Relaxed crystal structures

VF5 (Pnma), relaxed in r2SCAN+rVV10:
{"group": "Pnma", "cell": {"a": 7.327, "b": 5.378, "c": 15.786}, "sites": [["V", "4c", 0.045, 0.25, 0.1419], ["V", "4c", 0.1016, 0.25, 0.6206], ["F", "4c", 0.0152, 0.25, 0.7223], ["F", "4c", 0.0244, 0.25, 0.2509], ["F", "4c", 0.1507, 0.25, 0.0439], ["F", "4c", 0.2578, 0.25, 0.538], ["F", "8d", 0.0307, 0.5141, 0.4167], ["F", "8d", 0.1035, 0.5144, 0.8777], ["F", "8d", 0.233, 0.5007, 0.1686]]}

VF5 (I4), relaxed in r2SCAN+rVV10:
{"group": "I4", "cell": {"a": 5.921, "c": 4.387}, "sites": [["V", "2a", 0, 0, 0.05], ["F", "2a", 0, 0, 0.4368], ["F", "8c", 0.2715, 0.0808, -0.0499]]}

VF5 (P-4), relaxed in r2SCAN+rVV10:
{"group": "P-4", "cell": {"a": 9.914, "c": 9.196}, "sites": [["V", "4h", 0.1338, -0.1373, 0.2824], ["V", "4h", 0.3694, 0.1359, 0.1573], ["F", "2e", 0, 0, 0.3331], ["F", "2g", 0, 0.5, 0.7773], ["F", "4h", 0.2495, 0.0248, 0.2741], ["F", "4h", 0.1718, -0.1297, 0.4656], ["F", "4h", 0.4078, 0.2093, 0.3225], ["F", "4h", 0.0962, -0.0931, 0.1058], ["F", "4h", 0.3399, 0.018, 0.0213], ["F", "4h", 0.0166, -0.2616, 0.2948], ["F", "4h", 0.2692, -0.2346, 0.2369], ["F", "4h", 0.2376, 0.2385, 0.1147], ["F", "4h", 0.4909, 0.2194, 0.0619]]}

VF5 (P1), relaxed in r2SCAN+rVV10:
{"group": "P1", "cell": {"a": 9.737, "b": 9.862, "c": 9.242, "alpha": 88.73, "beta": 87.48, "gamma": 85.73}, "sites": [["V", "1a", 0.1338, -0.1373, 0.2824], ["V", "1a", -0.1388, 0.1576, 0.2834], ["V", "1a", -0.1697, -0.1138, -0.2728], ["V", "1a", 0.129, 0.1127, -0.2745], ["V", "1a", 0.3466, 0.1512, 0.1469], ["V", "1a", -0.3673, -0.1177, 0.1964], ["V", "1a", 0.1116, -0.3814, -0.1922], ["V", "1a", -0.1598, 0.3737, -0.1541], ["F", "1a", -0.0172, -0.0079, 0.3335], ["F", "1a", 0.0051, -0.0194, -0.3251], ["F", "1a", 0.0015, 0.4734, 0.7631], ["F", "1a", 0.4635, -0.0052, 0.228], ["F", "1a", 0.2059, 0.0283, 0.182], ["F", "1a", -0.2852, 0.0327, 0.2943], ["F", "1a", -0.0434, -0.2736, -0.2867], ["F", "1a", -0.0537, 0.2225, -0.233], ["F", "1a", 0.2112, -0.0741, 0.4291], ["F", "1a", -0.1702, 0.1601, 0.4686], ["F", "1a", -0.1715, -0.1309, -0.4581], ["F", "1a", 0.1029, 0.1764, -0.4475], ["F", "1a", 0.3193, 0.1893, 0.328], ["F", "1a", -0.4062, -0.172, 0.3713], ["F", "1a", 0.1741, -0.4005, -0.3693], ["F", "1a", -0.2158, 0.3998, -0.328], ["F", "1a", 0.0571, -0.1463, 0.1192], ["F", "1a", -0.1115, 0.0966, 0.1101], ["F", "1a", -0.11, -0.1071, -0.1006], ["F", "1a", 0.0978, 0.0582, -0.0983], ["F", "1a", 0.377, 0.0641, -0.0141], ["F", "1a", -0.3485, -0.0144, 0.0435], ["F", "1a", 0.0047, -0.3677, -0.0377], ["F", "1a", -0.053, 0.3517, -0.0084], ["F", "1a", 0.0537, -0.2634, 0.371], ["F", "1a", 0.0038, 0.2475, 0.2809], ["F", "1a", -0.2572, 0.042, -0.2687], ["F", "1a", 0.2718, 0.0089, -0.3105], ["F", "1a", 0.2801, -0.2305, 0.2245], ["F", "1a", -0.2529, 0.2898, 0.241], ["F", "1a", -0.305, -0.208, -0.2289], ["F", "1a", 0.2088, 0.2518, -0.2242], ["F", "1a", 0.2329, 0.2737, 0.0812], ["F", "1a", -0.2061, -0.1979, 0.1851], ["F", "1a", 0.1828, -0.2308, -0.1681], ["F", "1a", -0.2848, 0.275, -0.0887], ["F", "1a", 0.492, 0.2375, 0.1259], ["F", "1a", -0.4483, -0.2383, 0.1112], ["F", "1a", 0.236, -0.4861, -0.1159], ["F", "1a", -0.2345, 0.5261, -0.0951]]}

VF5 (R3c), relaxed in r2SCAN+rVV10:
{"group": "R3c", "cell": {"a": 22.781, "c": 5.349}, "sites": [["V", "18b", 0.235, -0.1236, 0], ["F", "18b", 0.1957, -0.198, 0.2463], ["F", "18b", 0.3001, -0.1414, -0.0001], ["F", "18b", 0.1537, -0.1358, -0.0018], ["F", "18b", 0.2643, -0.0677, 0.2426], ["F", "18b", 0.2654, -0.0647, -0.2326]]}

VF5 (P-4), relaxed in r2SCAN+rVV10:
{"group": "P-4", "cell": {"a": 15.283, "c": 9.16}, "sites": [["V", "4h", 0.0843, -0.0922, 0.2826], ["V", "4h", 0.2379, 0.0873, 0.1608], ["V", "4h", 0.4102, -0.081, 0.1189], ["F", "2e", 0, 0, 0.3323], ["F", "2g", 0, 0.5, 0.809], ["F", "4h", 0.331, 0.0035, 0.2113], ["F", "4h", 0.1663, 0.0079, 0.2766], ["F", "4h", 0.108, -0.0882, 0.467], ["F", "4h", 0.2633, 0.1306, 0.3296], ["F", "4h", 0.0627, -0.0607, 0.1058], ["F", "4h", 0.2193, 0.0134, 0.0203], ["F", "4h", 0.0048, -0.1694, 0.2936], ["F", "4h", 0.1684, -0.1602, 0.2375], ["F", "4h", 0.1486, 0.1505, 0.127], ["F", "4h", 0.3116, 0.1486, 0.0661], ["F", "4h", 0.4161, -0.1217, 0.2942], ["F", "4h", 0.4054, -0.0086, -0.0265], ["F", "4h", 0.3234, -0.1428, 0.0645], ["F", "4h", 0.4902, -0.1455, 0.0477]]}
